Relaxed structures from a DFT study of Hf on La's site in La2O3 (P-3m1)

They can include metastable forms and reference structures, such as a clean host or a free molecule. Learned potentials proposed many of the starting structures, and made any amorphous part.

A periodic cell (HfLa47O72, charge +1), relaxed in HSE06:
120
Lattice="0 13.5758 0 11.757 -6.7879 0 0 -6.7879 -12.2783" pbc="T T T"
O 0.345 -4.719 -11.545
O 3.576 -4.718 -11.545
O 1.961 6.06 -11.529
O 0.011 2.307 -11.398
O 3.91 2.307 -11.398
O 5.843 -7.897 -11.264
O 9.845 -7.942 -11.343
O 7.8 -4.547 -11.329
O 1.96 -1.164 -11.338
O 5.834 -1.154 -11.343
O 9.836 -1.11 -11.264
O 7.878 2.241 -11.329
La 5.766 -5.617 -10.761
La 0.032 -2.372 -10.78
La 3.889 -2.371 -10.781
La 9.911 1.17 -10.761
La 0.088 4.584 -10.771
La 3.835 4.584 -10.771
La 7.843 -9.051 -10.709
La 9.814 -5.648 -10.729
La 7.835 -2.263 -10.709
La 1.961 1.134 -10.745
La 5.865 1.14 -10.729
Hf 1.96 -5.643 -10.532
O 1.96 -3.826 -9.361
O 1.961 3.587 -9.367
O 10 -10.275 -9.337
O 3.52 -6.532 -9.33
O 5.679 -3.487 -9.337
O 0.402 7.044 -9.33
O 7.887 -6.827 -9.15
O 9.802 -3.431 -9.183
O 7.792 -0.04 -9.15
O 0.05 0.084 -9.177
O 3.871 0.084 -9.179
O 5.876 3.358 -9.185
La 9.846 -7.916 -7.74
La 7.83 -4.618 -7.719
La 3.885 -4.524 -7.667
La 11.713 -4.475 -7.696
La 9.69 -1.206 -7.694
La 5.833 -1.128 -7.74
La 1.961 -0.95 -7.659
La 7.849 2.17 -7.719
La 3.965 2.313 -7.696
La 5.988 5.582 -7.694
La 1.961 5.748 -7.687
La 0.037 9.052 -7.666
O 5.836 -5.722 -7.096
O 7.78 -2.345 -7.117
O 0.084 -2.236 -7.083
O 3.837 -2.236 -7.084
O 11.741 -2.197 -7.092
O 9.842 1.065 -7.095
O 7.899 4.443 -7.117
O 3.938 4.591 -7.092
O 9.813 -5.666 -7.042
O 5.865 1.122 -7.043
O 1.961 1.265 -7.046
O 1.961 7.981 -6.893
O 9.773 -7.96 -5.358
O 5.906 -1.172 -5.358
O 7.806 -4.577 -5.284
O 9.729 -1.167 -5.286
O 7.873 2.211 -5.284
O 5.95 5.621 -5.286
O 1.961 5.727 -5.287
O 3.96 -4.505 -5.194
O 11.739 -4.492 -5.194
O 1.961 -1.009 -5.196
O 3.939 2.296 -5.194
O 11.719 2.282 -5.193
La 11.743 -9.004 -4.608
La 5.875 -5.701 -4.604
La 9.781 -5.717 -4.601
La 7.805 -2.325 -4.608
La 3.936 -2.216 -4.609
La 5.898 1.071 -4.601
La 9.804 1.087 -4.604
La 7.873 4.463 -4.608
La 0.024 4.591 -4.615
La 3.898 4.592 -4.615
La 1.961 7.971 -4.55
La 1.961 1.236 -4.538
O 1.961 3.714 -3.186
O 11.437 -6.936 -3.143
O 4.241 -0.147 -3.144
O 11.709 -0.039 -3.08
O 3.97 6.749 -3.08
O 1.961 10.247 -3.066
O 5.928 -3.357 -3.026
O 9.735 -3.404 -3.008
O 7.814 -0.033 -3.037
O 5.943 3.384 -3.008
O 9.75 3.431 -3.026
O 7.864 6.755 -3.038
O 1.961 1.141 -1.965
La 11.726 -4.523 -1.658
La 3.952 2.265 -1.658
La 1.961 -1.135 -1.65
La 1.961 5.637 -1.568
La 7.849 -4.513 -1.524
La 5.888 -1.126 -1.547
La 9.786 -1.142 -1.533
La 7.829 2.275 -1.524
La 11.743 2.282 -1.547
La 5.892 5.646 -1.533
La 9.791 5.661 -1.547
La 3.936 9.07 -1.547
O 11.75 -2.308 -0.875
O 3.883 -2.243 -0.864
O 9.8 1.133 -0.872
O 3.928 4.481 -0.875
O 1.961 7.922 -0.924
O 5.879 7.921 -0.872
O 0.039 11.332 -0.864
O 9.829 -5.629 -0.838
O 7.839 -2.261 -0.808
O 5.85 1.16 -0.839
O 7.84 4.527 -0.808

A periodic cell (HfLa47O72, charge -1), relaxed in HSE06:
120
Lattice="0 13.5758 0 11.757 -6.7879 0 0 -6.7879 -12.2783" pbc="T T T"
O 5.886 -7.956 -11.355
O 9.8 -7.92 -11.395
O 7.912 -4.644 -11.389
O 0.056 -4.542 -11.445
O 9.749 -1.143 -11.409
O 0.013 2.3 -11.39
O 3.932 2.27 -11.364
O 7.852 2.25 -11.401
O 1.962 5.736 -11.408
O 3.86 -4.581 -11.313
O 1.968 -1.11 -11.336
O 5.864 -1.038 -11.343
La 7.748 -2.365 -10.827
La 9.816 1.135 -10.756
La 7.854 -9.054 -10.716
La 9.848 -5.668 -10.735
La 1.952 -5.628 -10.68
La 5.884 -5.636 -10.706
La 0.013 -2.27 -10.73
La 3.97 -2.304 -10.698
La 11.743 -2.227 -10.749
La 1.969 1.144 -10.723
La 5.895 1.157 -10.712
La 3.899 4.547 -10.718
O 9.825 -10.196 -9.245
O 3.916 -6.807 -9.165
O 7.861 -6.836 -9.166
O 11.739 -6.783 -9.219
O 5.922 -3.451 -9.212
O 1.94 -3.432 -9.231
O 9.777 -3.418 -9.226
O 3.946 0.028 -9.155
O 11.685 0.04 -9.238
O 1.961 3.453 -9.229
O 7.819 0.066 -9.123
O 5.924 3.392 -9.133
La 9.815 -7.896 -7.7
La 3.933 -4.58 -7.66
La 7.835 -4.538 -7.698
La 11.741 -4.502 -7.705
La 1.973 -1.131 -7.717
La 5.887 -1.118 -7.688
La 9.749 -1.098 -7.703
La 3.918 2.246 -7.667
La 11.73 2.262 -7.687
La 1.967 5.645 -7.681
La 7.794 2.253 -7.622
La 5.887 5.602 -7.633
O 0.007 -2.272 -7.059
O 3.923 -2.305 -7.083
O 11.72 -2.234 -7.069
O 1.941 1.138 -7.069
O 1.944 7.923 -7.051
O 5.894 -5.729 -6.99
O 9.794 -5.643 -7.037
O 7.841 -2.278 -7.04
O 5.864 1.126 -6.961
O 9.753 1.172 -6.973
O 3.912 4.511 -6.996
O 7.885 4.528 -6.961
O 9.861 -7.878 -5.255
O 7.817 -4.529 -5.253
O 5.887 -1.166 -5.282
O 1.963 -1.122 -5.314
O 3.873 2.233 -5.251
O 0 2.266 -5.296
O 11.75 2.252 -5.261
O 1.948 5.678 -5.291
O 3.937 -4.608 -5.238
O 9.735 -1.077 -5.238
O 7.758 2.296 -5.07
O 5.881 5.557 -5.1
La 9.796 -5.606 -4.59
La 0.044 -2.283 -4.6
La 3.907 -2.289 -4.609
La 7.832 -2.271 -4.596
La 11.731 -2.248 -4.608
La 1.937 1.123 -4.587
La 7.967 4.589 -4.558
La 1.942 7.91 -4.592
La 5.902 -5.717 -4.546
La 5.778 1.059 -4.5
La 9.775 1.17 -4.542
La 3.816 4.471 -4.512
O 3.944 -0.294 -3.205
O 9.922 3.475 -3.156
O 1.736 3.573 -3.208
O 9.803 -3.382 -3.125
O 11.751 0.025 -3.071
O 7.944 6.836 -3.147
O 1.959 10.18 -3.128
O 5.87 -3.44 -3.033
O 7.724 -0.041 -2.991
O 0.14 0.076 -3.031
O 3.841 6.698 -2.999
O 5.385 3.109 -2.745
La 7.853 -4.564 -1.55
La 2.051 -1.026 -1.566
La 0.127 2.303 -1.582
La 11.748 2.311 -1.554
La 9.848 5.689 -1.562
La 5.867 -1.226 -1.549
La 9.77 -1.119 -1.548
La 7.673 2.227 -1.473
La 5.788 5.512 -1.451
La 1.897 5.689 -1.549
La 3.93 9.019 -1.538
O 2.324 1.35 -1.057
Hf 4.213 2.426 -1.137
O 7.896 4.536 -1.056
O 9.861 -5.626 -0.922
O 3.888 -2.301 -0.856
O 7.855 -2.302 -0.884
O 11.725 -2.25 -0.87
O 5.654 0.999 -0.879
O 9.782 1.158 -0.946
O 3.707 4.39 -0.859
O 5.881 7.864 -0.916
O 1.945 7.953 -0.874
O 0.056 11.366 -0.899

A periodic cell (HfLa47O72, charge +1), relaxed in DD-r2SCAN (22.5% exact exchange):
120
Lattice="0 13.59 0 11.7693 -6.795 0 0 -6.795 -12.2225" pbc="T T T"
O 0.349 -4.725 -11.481
O 3.572 -4.725 -11.481
O 1.96 6.073 -11.465
O 9.851 -7.947 -11.285
O 7.807 -4.545 -11.276
O 1.961 -1.167 -11.282
O 5.839 -1.152 -11.285
O 7.883 2.25 -11.276
O 0.01 2.311 -11.34
O 3.911 2.311 -11.34
O 5.843 -7.9 -11.217
O 9.847 -1.105 -11.217
La 7.846 -9.055 -10.654
La 9.82 -5.65 -10.674
La 5.776 -5.622 -10.701
La 0.029 -2.366 -10.718
La 3.892 -2.366 -10.718
La 7.845 -2.26 -10.654
La 1.961 1.136 -10.69
La 5.871 1.145 -10.674
La 9.914 1.173 -10.701
La 0.079 4.59 -10.71
La 3.842 4.59 -10.71
Hf 1.961 -5.648 -10.491
O 9.987 -10.274 -9.28
O 3.525 -6.541 -9.281
O 1.96 -3.829 -9.307
O 5.704 -3.479 -9.28
O 1.961 3.568 -9.303
O 0.395 7.048 -9.281
O 9.821 -3.416 -9.159
O 5.869 3.379 -9.159
O 7.873 -6.82 -9.128
O 7.817 -0.025 -9.128
O 0.045 0.064 -9.147
O 3.876 0.064 -9.147
La 9.854 -7.924 -7.715
La 7.83 -4.609 -7.695
La 11.732 -4.477 -7.669
La 9.709 -1.195 -7.67
La 5.837 -1.129 -7.715
La 7.861 2.186 -7.695
La 3.958 2.318 -7.669
La 5.982 5.6 -7.67
La 3.883 -4.53 -7.629
La 1.961 -0.964 -7.632
La 1.961 5.754 -7.648
La 0.038 9.06 -7.629
O 5.841 -5.72 -7.065
O 7.793 -2.333 -7.095
O 0.078 -2.24 -7.053
O 3.843 -2.24 -7.053
O 11.752 -2.199 -7.06
O 9.849 1.075 -7.065
O 7.897 4.462 -7.095
O 3.939 4.596 -7.06
O 9.819 -5.666 -7.03
O 5.871 1.129 -7.03
O 1.961 1.253 -7.021
O 1.961 7.985 -6.851
O 9.782 -7.961 -5.332
O 7.813 -4.571 -5.263
O 5.908 -1.166 -5.332
O 9.741 -1.16 -5.26
O 7.877 2.224 -5.263
O 5.949 5.635 -5.26
O 3.96 -4.51 -5.159
O 11.753 -4.498 -5.176
O 1.961 -1.018 -5.169
O 3.937 2.297 -5.176
O 11.73 2.285 -5.159
O 1.961 5.726 -5.245
La 11.751 -9.014 -4.581
La 5.883 -5.699 -4.574
La 9.789 -5.713 -4.584
La 7.815 -2.316 -4.586
La 3.94 -2.219 -4.581
La 5.901 1.082 -4.584
La 9.807 1.096 -4.574
La 7.876 4.479 -4.586
La 0.015 4.591 -4.586
La 3.906 4.591 -4.586
La 1.961 1.228 -4.51
La 1.961 7.974 -4.511
O 1.961 3.691 -3.157
O 11.469 -6.926 -3.128
O 4.221 -0.131 -3.128
O 11.721 -0.037 -3.056
O 3.969 6.758 -3.056
O 5.926 -3.356 -3.017
O 9.749 -3.399 -3.011
O 7.819 -0.021 -3.03
O 5.941 3.396 -3.011
O 9.764 3.439 -3.017
O 7.871 6.774 -3.03
O 1.96 10.251 -3.048
O 1.96 1.141 -1.922
La 11.744 -4.528 -1.653
La 3.946 2.267 -1.653
La 1.96 -1.132 -1.644
La 1.96 5.643 -1.56
La 7.856 -4.514 -1.522
La 5.889 -1.121 -1.539
La 9.797 -1.139 -1.529
La 7.835 2.281 -1.522
La 11.755 2.287 -1.545
La 5.893 5.656 -1.529
La 9.801 5.674 -1.539
La 3.936 9.082 -1.545
O 11.758 -2.308 -0.869
O 3.886 -2.243 -0.86
O 9.806 1.138 -0.872
O 3.932 4.487 -0.869
O 1.961 7.93 -0.921
O 5.885 7.933 -0.872
O 0.035 11.347 -0.86
O 9.836 -5.628 -0.837
O 7.843 -2.258 -0.812
O 5.855 1.167 -0.837
O 7.847 4.537 -0.812

A periodic cell (HfLa47O72, charge -1), relaxed in DD-r2SCAN (22.5% exact exchange):
120
Lattice="0 13.59 0 11.7693 -6.795 0 0 -6.795 -12.2225" pbc="T T T"
O 0.054 -4.552 -11.383
O 9.763 -1.148 -11.354
O 5.893 -7.96 -11.306
O 9.81 -7.935 -11.335
O 3.865 -4.585 -11.265
O 7.922 -4.647 -11.331
O 1.969 -1.117 -11.283
O 5.87 -1.039 -11.29
O 0.01 2.296 -11.33
O 3.934 2.271 -11.309
O 7.86 2.25 -11.347
O 1.965 5.737 -11.35
La 7.759 -2.362 -10.773
La 7.858 -9.067 -10.662
La 9.853 -5.679 -10.68
La 5.891 -5.643 -10.657
La 0.014 -2.277 -10.672
La 11.756 -2.235 -10.691
La 1.971 1.141 -10.667
La 9.821 1.13 -10.7
La 5.899 1.156 -10.662
La 3.908 4.549 -10.663
La 1.96 -5.637 -10.632
La 3.975 -2.305 -10.649
O 9.825 -10.213 -9.191
O 11.756 -6.8 -9.174
O 5.922 -3.451 -9.164
O 1.946 -3.435 -9.185
O 9.785 -3.417 -9.181
O 11.703 0.028 -9.187
O 1.962 3.447 -9.185
O 3.926 -6.81 -9.129
O 7.863 -6.842 -9.126
O 3.946 0.022 -9.125
O 7.836 0.05 -9.098
O 5.926 3.401 -9.104
La 9.822 -7.913 -7.666
La 7.843 -4.547 -7.664
La 11.756 -4.515 -7.674
La 1.973 -1.135 -7.687
La 5.894 -1.124 -7.662
La 9.76 -1.108 -7.673
La 11.741 2.258 -7.652
La 1.964 5.65 -7.653
La 3.937 -4.583 -7.633
La 3.921 2.248 -7.644
La 7.808 2.256 -7.591
La 5.891 5.61 -7.602
O 3.927 -2.306 -7.053
O 5.899 -5.733 -6.958
O 9.805 -5.656 -7.007
O 0.004 -2.279 -7.026
O 7.847 -2.285 -7.008
O 11.735 -2.244 -7.039
O 1.946 1.135 -7.041
O 3.914 4.516 -6.974
O 1.946 7.929 -7.022
O 5.873 1.125 -6.946
O 9.763 1.165 -6.942
O 7.889 4.53 -6.931
O 5.893 -1.167 -5.255
O 1.962 -1.127 -5.284
O 0.001 2.261 -5.266
O 1.947 5.681 -5.262
O 9.865 -7.895 -5.218
O 3.938 -4.611 -5.21
O 7.829 -4.54 -5.218
O 9.747 -1.088 -5.209
O 3.88 2.235 -5.237
O 11.761 2.251 -5.225
O 5.884 5.56 -5.074
O 7.765 2.296 -5.048
La 9.812 -5.62 -4.561
La 0.044 -2.285 -4.571
La 3.912 -2.293 -4.586
La 7.836 -2.276 -4.568
La 11.742 -2.256 -4.584
La 1.95 1.125 -4.553
La 1.945 7.914 -4.564
La 5.903 -5.724 -4.515
La 5.783 1.063 -4.479
La 9.78 1.162 -4.511
La 3.822 4.47 -4.488
La 7.966 4.587 -4.523
O 3.94 -0.276 -3.196
O 1.751 3.557 -3.196
O 9.822 -3.392 -3.1
O 11.76 0.014 -3.053
O 9.917 3.461 -3.126
O 7.936 6.835 -3.121
O 1.966 10.195 -3.103
O 5.873 -3.439 -3.028
O 7.745 -0.04 -2.985
O 0.126 0.063 -3.019
O 3.849 6.713 -2.991
O 5.391 3.112 -2.748
La 2.052 -1.034 -1.562
La 0.124 2.3 -1.576
La 9.86 5.69 -1.561
La 7.862 -4.573 -1.55
La 5.873 -1.224 -1.548
La 9.782 -1.127 -1.546
La 7.688 2.231 -1.476
La 11.758 2.308 -1.549
La 5.799 5.521 -1.457
La 1.899 5.689 -1.545
La 3.929 9.029 -1.539
O 2.33 1.349 -1.054
Hf 4.217 2.427 -1.14
O 7.905 4.541 -1.059
O 9.871 -5.636 -0.92
O 3.895 -2.302 -0.856
O 7.861 -2.306 -0.887
O 11.74 -2.259 -0.866
O 5.655 1.002 -0.891
O 9.79 1.152 -0.941
O 3.71 4.388 -0.871
O 5.885 7.874 -0.919
O 1.946 7.956 -0.874
O 0.057 11.371 -0.897

A periodic cell (HfLa47O72, charge +1), relaxed in r2SCAN:
120
Lattice="0 13.632 0 11.8057 -6.816 0 0 -6.816 -12.2535" pbc="T T T"
O 0.352 -4.74 -11.513
O 3.582 -4.74 -11.513
O 1.967 6.093 -11.496
O 0.01 2.319 -11.37
O 3.923 2.319 -11.369
O 9.882 -7.971 -11.313
O 7.831 -4.56 -11.303
O 1.967 -1.169 -11.309
O 5.856 -1.155 -11.313
O 7.908 2.256 -11.303
O 5.862 -7.925 -11.242
O 9.877 -1.109 -11.242
La 7.872 -9.084 -10.678
La 9.851 -5.667 -10.7
La 5.792 -5.639 -10.727
La 0.03 -2.376 -10.744
La 3.903 -2.376 -10.744
La 7.867 -2.268 -10.678
La 1.967 1.142 -10.716
La 5.888 1.149 -10.7
La 9.947 1.177 -10.727
La 0.081 4.605 -10.736
La 3.852 4.605 -10.736
Hf 1.967 -5.665 -10.517
O 10.022 -10.309 -9.309
O 3.535 -6.559 -9.303
O 1.967 -3.841 -9.33
O 5.717 -3.493 -9.309
O 1.967 3.582 -9.334
O 0.398 7.073 -9.303
O 9.851 -3.432 -9.179
O 0.045 0.07 -9.168
O 3.888 0.07 -9.168
O 5.888 3.384 -9.179
O 7.901 -6.841 -9.146
O 7.837 -0.025 -9.146
La 9.884 -7.947 -7.737
La 7.855 -4.626 -7.716
La 3.895 -4.544 -7.65
La 11.766 -4.491 -7.691
La 9.738 -1.199 -7.693
La 5.855 -1.131 -7.737
La 1.967 -0.967 -7.656
La 7.884 2.19 -7.716
La 3.973 2.325 -7.691
La 6 5.617 -7.693
La 1.967 5.775 -7.67
La 0.039 9.088 -7.65
O 5.859 -5.738 -7.082
O 7.816 -2.343 -7.115
O 0.078 -2.246 -7.072
O 3.855 -2.246 -7.072
O 11.789 -2.205 -7.079
O 9.88 1.078 -7.082
O 7.923 4.473 -7.115
O 3.95 4.611 -7.079
O 9.85 -5.684 -7.045
O 5.889 1.132 -7.045
O 1.967 1.26 -7.039
O 1.967 8.012 -6.867
O 9.812 -7.986 -5.346
O 7.837 -4.587 -5.275
O 5.927 -1.17 -5.346
O 9.77 -1.164 -5.274
O 7.902 2.229 -5.275
O 1.967 5.746 -5.26
O 5.969 5.652 -5.275
O 3.974 -4.524 -5.171
O 11.788 -4.511 -5.189
O 1.967 -1.019 -5.185
O 3.951 2.305 -5.189
O 11.765 2.292 -5.171
La 11.788 -9.041 -4.592
La 5.9 -5.719 -4.585
La 9.819 -5.732 -4.592
La 7.838 -2.324 -4.596
La 3.951 -2.225 -4.592
La 5.92 1.084 -4.592
La 9.838 1.097 -4.585
La 7.9 4.492 -4.596
La 0.016 4.607 -4.597
La 3.918 4.607 -4.597
La 1.967 1.234 -4.525
La 1.967 8 -4.519
O 1.967 3.706 -3.168
O 11.502 -6.949 -3.137
O 4.236 -0.133 -3.137
O 11.757 -0.039 -3.066
O 3.982 6.777 -3.066
O 1.967 10.284 -3.056
O 5.946 -3.364 -3.022
O 9.776 -3.407 -3.015
O 7.842 -0.025 -3.037
O 5.963 3.409 -3.015
O 9.792 3.452 -3.022
O 7.896 6.791 -3.037
O 1.967 1.146 -1.929
La 11.779 -4.541 -1.659
La 3.96 2.275 -1.659
La 1.967 -1.135 -1.648
La 11.79 2.295 -1.551
La 1.967 5.662 -1.565
La 3.949 9.111 -1.551
La 7.88 -4.528 -1.528
La 5.909 -1.126 -1.545
La 9.827 -1.143 -1.535
La 7.859 2.288 -1.528
La 5.912 5.673 -1.535
La 9.83 5.69 -1.545
O 11.795 -2.314 -0.871
O 3.898 -2.25 -0.862
O 9.836 1.141 -0.876
O 3.944 4.502 -0.871
O 1.967 7.956 -0.924
O 5.903 7.958 -0.876
O 0.035 11.382 -0.862
O 9.866 -5.646 -0.84
O 7.868 -2.265 -0.811
O 5.873 1.17 -0.84
O 7.871 4.55 -0.811

A periodic cell (HfLa47O72, charge -1), relaxed in r2SCAN:
120
Lattice="0 13.632 0 11.8057 -6.816 0 0 -6.816 -12.2535" pbc="T T T"
O 9.84 -7.96 -11.365
O 7.938 -4.657 -11.367
O 0.056 -4.563 -11.414
O 9.795 -1.151 -11.378
O 0.008 2.304 -11.36
O 7.883 2.254 -11.374
O 1.975 5.755 -11.381
O 5.911 -7.986 -11.332
O 3.884 -4.595 -11.306
O 1.975 -1.12 -11.311
O 5.889 -1.052 -11.328
O 3.947 2.279 -11.339
La 7.791 -2.365 -10.79
La 7.884 -9.098 -10.687
La 1.97 -5.652 -10.66
La 5.908 -5.668 -10.676
La 9.877 -5.694 -10.707
La 0.012 -2.282 -10.698
La 3.978 -2.309 -10.669
La 11.797 -2.241 -10.717
La 1.975 1.147 -10.693
La 9.855 1.136 -10.725
La 5.916 1.151 -10.689
La 3.92 4.561 -10.689
O 9.857 -10.246 -9.219
O 7.888 -6.86 -9.151
O 3.938 -6.824 -9.157
O 11.789 -6.818 -9.196
O 5.938 -3.464 -9.186
O 1.959 -3.446 -9.214
O 9.811 -3.428 -9.205
O 3.958 0.018 -9.151
O 11.746 0.033 -9.21
O 1.967 3.459 -9.214
O 7.858 0.043 -9.121
O 5.946 3.409 -9.125
La 9.853 -7.936 -7.687
La 3.952 -4.595 -7.652
La 7.866 -4.561 -7.683
La 11.791 -4.529 -7.694
La 1.978 -1.136 -7.705
La 5.913 -1.131 -7.682
La 9.791 -1.113 -7.694
La 3.934 2.254 -7.668
La 11.779 2.264 -7.673
La 1.97 5.671 -7.675
La 7.831 2.261 -7.614
La 5.91 5.625 -7.622
O 3.936 -2.311 -7.067
O 11.772 -2.251 -7.058
O 1.951 1.14 -7.059
O 5.917 -5.754 -6.974
O 9.835 -5.674 -7.022
O 0.005 -2.286 -7.045
O 7.873 -2.293 -7.024
O 5.89 1.126 -6.964
O 9.794 1.169 -6.962
O 3.925 4.531 -6.996
O 7.915 4.542 -6.951
O 1.953 7.956 -7.036
O 5.913 -1.171 -5.267
O 1.967 -1.128 -5.293
O 3.891 2.242 -5.254
O 0 2.268 -5.277
O 1.954 5.701 -5.276
O 9.894 -7.921 -5.232
O 3.952 -4.623 -5.219
O 7.853 -4.554 -5.228
O 9.779 -1.091 -5.221
O 11.797 2.259 -5.237
O 7.789 2.3 -5.064
O 5.902 5.577 -5.088
La 9.843 -5.639 -4.569
La 0.043 -2.29 -4.579
La 3.925 -2.297 -4.593
La 7.861 -2.284 -4.576
La 11.781 -2.261 -4.592
La 1.957 1.131 -4.559
La 1.951 7.939 -4.572
La 5.921 -5.744 -4.525
La 5.799 1.067 -4.489
La 9.81 1.166 -4.522
La 3.834 4.482 -4.499
La 7.989 4.599 -4.533
O 3.956 -0.268 -3.205
O 1.765 3.568 -3.207
O 9.854 -3.403 -3.105
O 11.801 0.013 -3.059
O 9.942 3.47 -3.132
O 7.957 6.85 -3.125
O 1.971 10.23 -3.109
O 5.892 -3.446 -3.03
O 7.769 -0.039 -2.988
O 0.121 0.061 -3.028
O 3.863 6.732 -2.996
O 5.402 3.117 -2.758
La 7.885 -4.584 -1.555
La 5.894 -1.222 -1.55
La 9.815 -1.132 -1.552
La 2.052 -1.041 -1.568
La 0.118 2.305 -1.582
La 11.795 2.313 -1.554
La 9.885 5.705 -1.562
La 7.721 2.233 -1.488
La 5.818 5.547 -1.47
La 1.912 5.706 -1.547
La 3.943 9.06 -1.545
Hf 4.211 2.424 -1.157
O 2.34 1.355 -1.076
O 7.924 4.551 -1.05
O 9.898 -5.652 -0.922
O 3.907 -2.306 -0.86
O 7.887 -2.314 -0.887
O 11.78 -2.268 -0.871
O 5.671 1.015 -0.886
O 9.819 1.156 -0.946
O 3.729 4.394 -0.867
O 5.903 7.897 -0.923
O 1.953 7.983 -0.876
O 0.056 11.403 -0.899
